Relaxed structures: P63/mmc La(0001) on Im-3m Nb(110)

5 cells of La(0001) on 8 of Nb(110), with [1-100] along [001]; the film is strained by +1.4% and −0.6% in the plane and −0.4% along its normal. The learned potential PET-MAD placed the film on the substrate, for up to three pairs of terminations. DFT then relaxed up to 6 Å on each side of the interface, with the rest of the substrate held and the rest of the film rigid, and the same atoms of each slab alone.

The interface (La20Nb40), relaxed in r2SCAN+rVV10:
60
Lattice="-3.8039 -5.3795 0 5.7058 -8.0692 0 0 0 33.6" pbc="T T F"
Nb 0.949 -10.763 6.61
Nb -0.003 -8.073 6.61
Nb 2.85 -8.073 6.61
Nb -0.953 -5.383 6.61
Nb 1.899 -5.383 6.61
Nb -1.904 -2.694 6.61
Nb 0.949 -2.694 6.61
Nb -0.002 -0.004 6.61
Nb 2.851 -12.105 8.835
Nb 1.9 -9.416 8.835
Nb 4.753 -9.416 8.835
Nb -1.904 -6.726 8.835
Nb 0.949 -6.726 8.835
Nb 3.802 -6.726 8.835
Nb -0.002 -4.036 8.835
Nb 2.851 -4.036 8.835
Nb 0.951 -10.759 11.182
Nb 0 -8.069 11.182
Nb 2.853 -8.069 11.182
Nb -0.951 -5.38 11.182
Nb 1.902 -5.38 11.182
Nb -1.902 -2.69 11.182
Nb 0.951 -2.69 11.182
Nb 0 0 11.182
Nb 1.913 -9.42 13.49
Nb 4.748 -9.421 13.508
Nb -1.914 -6.729 13.485
Nb 0.945 -6.732 13.493
Nb 3.811 -6.733 13.486
Nb -2.853 -4.037 13.506
Nb -0.013 -4.027 13.491
Nb 2.847 -4.041 13.496
Nb 0.932 -10.721 15.729
Nb -0.072 -8.07 15.749
Nb -0.914 -5.38 15.718
Nb 1.918 -5.44 15.738
Nb 3.78 -10.785 15.808
Nb 2.914 -8.121 15.797
Nb 0.878 -2.657 15.807
Nb -0.011 -0.017 15.829
La 1.416 -7.775 18.33
La -1.646 -5.653 18.439
La 1.777 -3.968 18.391
La 0.944 -11.511 18.461
La -1.11 -1.628 18.636
La 0.611 -5.813 21.426
La -2.493 -3.744 21.442
La 0.233 -9.509 21.464
La 3.606 -7.909 21.534
La 1.082 -2.077 21.535
La 2.531 -9.482 24.484
La -0.512 -7.33 24.484
La 2.912 -5.716 24.484
La -3.555 -5.178 24.484
La -0.131 -3.565 24.484
La 1.25 -11.283 27.243
La 1.631 -7.517 27.243
La -1.412 -5.366 27.243
La 2.011 -3.752 27.243
La -1.032 -1.6 27.243

The strained slab of P63/mmc La(0001) alone (La20), relaxed in r2SCAN+rVV10:
20
Lattice="-3.8039 -5.3795 0 5.7058 -8.0692 0 0 0 21.6" pbc="T T F"
La 0.543 -11.235 6.283
La 4.091 -9.502 6.289
La 1.064 -7.434 6.297
La -2.075 -5.354 6.296
La 1.338 -3.594 6.267
La 2.827 -11.306 9.021
La -0.231 -9.172 9.059
La 3.215 -7.565 9.144
La 0.173 -5.397 9.062
La 0.538 -1.655 9.144
La 0.651 -11.173 12.296
La 4.075 -9.559 12.296
La 1.031 -7.408 12.296
La -2.012 -5.256 12.296
La 1.412 -3.642 12.296
La 2.794 -11.361 15.055
La -0.25 -9.209 15.055
La 3.174 -7.595 15.055
La 0.131 -5.443 15.055
La 0.511 -1.677 15.055
